Relaxed surfaces of Al2Te3O9 (P63/m)

Miller indices refer to the conventional cell with roughly a = 8.8 Å, c = 7.2 Å. A slab's termination, or an adsorbate's site, needn't be the most stable one. Unless it was free, the lattice is the bulk crystal's, which may come from another functional.

A (10-11) slab (8 Al, 36 O and 12 Te atoms), relaxed in r2SCAN:
56
Lattice="8.9828 0 0 4.4914 10.6836 0 0 0 24.2487" pbc="T T F"
O 12.281 7.862 7.016
O 4.691 4.912 7.149
O 10.487 10.181 7.292
O 4.826 2.017 7.553
Al 4.484 6.635 7.575
O 6.015 7.514 7.63
O 8.072 9.444 7.801
Te 6.215 9.365 7.964
Al 4.537 0.299 8.153
Te 3.978 3.537 8.263
Te 11.202 8.786 8.286
O 2.884 0.938 8.978
O 12.577 9.853 9.042
O 3.852 6.378 9.208
O 5.325 0.162 9.802
O 5.099 3.699 9.799
O 6.038 9.172 9.855
Te 6.623 1.332 10.502
Al 4.463 9.777 10.65
O 0.748 0.868 10.823
Te 2.672 0.862 10.846
Te 4.897 6.577 10.761
O 2.875 2.734 11.019
O 3.822 8.096 11.177
O 7.524 0.036 11.59
Al 4.47 3.471 11.562
O 3.865 5.272 11.701
O 5.417 1.903 11.84
O 8.057 2.47 12.409
O 5.118 9.785 12.548
Al 9.004 0.903 12.686
O 5.95 4.337 12.658
O 5.161 6.961 13.071
O 1.617 1.64 13.23
Te 1.82 3.511 13.402
O 3.743 3.506 13.426
Te 4.086 8.479 13.488
Al 4.52 5.28 13.599
Te 6.851 3.042 13.746
O 8.376 0.674 14.45
O 8.149 4.212 14.446
O 2.945 5.885 14.394
O 5.13 8.678 15.041
O 5.388 5.204 15.207
O 1.608 3.435 15.27
Te 0.513 0.836 15.986
Te 6.764 6.271 15.963
Al 8.937 4.074 16.096
Te 2.768 5.692 16.285
O 9.894 5.613 16.448
O 11.951 7.543 16.619
O 8.648 2.357 16.696
Al 4.499 8.422 16.674
O 7.479 4.876 16.957
O 4.292 10.145 17.1
O 5.685 7.195 17.232

A (11-22) slab (16 Al, 72 O and 24 Te atoms), relaxed in r2SCAN with the first 44 atoms held:
112
Lattice="11.5893 0 0 0 15.5587 0 0 0 27.4675" pbc="T T F"
O 5.725 12.895 11.411
O 1.934 12.842 11.527
O 3.228 1.162 11.696
O 3.063 3.901 11.83
O 11.012 11.576 11.824
O 10.917 9.098 11.902
Te 4.874 0.325 12.104
O 8.328 5.063 12.262
O 6.698 2.716 12.367
Te 10.152 7.454 12.525
O 4.109 14.24 12.728
O 0.373 3.879 12.799
O 4.013 11.762 12.806
O 0.208 6.617 12.934
O 1.503 10.496 13.102
O 9.301 10.444 13.219
Al 11.259 10.372 13.356
Al 5.465 12.966 13.356
Te 9.017 3.764 13.451
O 6.767 11.658 13.534
Te 2.964 3.439 13.661
O 6.602 14.397 13.669
O 4.943 1.162 13.798
Te 8.58 12.12 13.807
O 4.777 3.901 13.933
Te 2.528 11.795 14.017
Al 6.08 2.593 14.111
Al 0.285 5.186 14.111
O 2.243 5.115 14.249
O 10.042 5.063 14.365
O 11.336 8.942 14.533
O 7.436 1.318 14.739
O 7.531 3.797 14.662
O 11.171 11.68 14.668
Te 1.392 8.105 14.942
O 4.846 12.842 15.1
O 3.217 10.496 15.205
Te 6.671 15.233 15.363
O 0.532 3.983 15.644
O 0.627 6.461 15.566
O 8.481 11.658 15.637
O 8.316 14.397 15.772
O 9.611 2.716 15.94
O 5.82 2.664 16.057
O 11.083 12.191 7.095
O 8.395 11.085 7.192
O 5.148 10.752 7.319
O 2.439 11.778 7.53
Al 1.022 12.811 7.809
Al 6.835 10.495 7.873
O 1.702 14.455 7.885
Te 4.197 12.206 8.091
Te 9.599 12.063 8.284
O 7.101 8.855 8.42
O 2.958 1.279 9.038
Te 8.648 8.067 9.183
O 6.703 11.657 9.202
O 10.076 10.62 9.42
O 0.383 12.683 9.463
O 7.893 6.409 9.57
Te 2.046 15.32 9.561
O 3.889 11.641 9.878
O 7.59 3.869 10.019
O 3.61 14.318 10
O 4.877 2.855 10.139
O 1.323 2.891 10.224
Al 3.11 2.508 10.476
O 10.331 4.051 10.465
Al 8.859 5.132 10.504
Te 0.992 11.443 10.734
O 10.067 6.654 10.833
O 8.435 9.009 10.833
Te 0.532 4.418 10.956
Te 6.526 11.21 11.022
Te 6.061 3.986 11.074
Al 9.573 10.411 11.242
Al 3.764 12.965 11.234
O 8.31 11.756 11.25
Al 7.781 2.593 16.234
O 3.235 3.803 16.217
Al 1.971 5.148 16.226
Te 5.018 4.349 16.446
Te 5.483 11.573 16.393
Te 11.012 11.14 16.511
O 3.109 6.55 16.635
O 1.478 8.904 16.635
Te 10.552 4.116 16.733
Al 2.686 10.427 16.963
O 1.214 11.508 17.002
Al 8.435 13.051 16.991
O 10.221 12.667 17.244
O 6.668 12.704 17.328
O 3.955 11.69 17.449
O 7.934 1.241 17.468
O 7.656 3.918 17.589
Te 9.499 0.239 17.907
O 3.652 9.15 17.897
O 11.161 2.876 18.005
O 1.469 4.939 18.048
O 4.841 3.901 18.265
Te 2.896 7.491 18.284
O 8.586 14.28 18.429
O 4.444 6.704 19.048
Te 1.945 3.496 19.183
Te 7.348 3.353 19.376
O 9.843 1.104 19.583
Al 4.71 5.064 19.594
Al 10.522 2.748 19.658
O 9.105 3.78 19.937
O 6.396 4.807 20.149
O 3.149 4.474 20.275
O 0.462 3.368 20.372
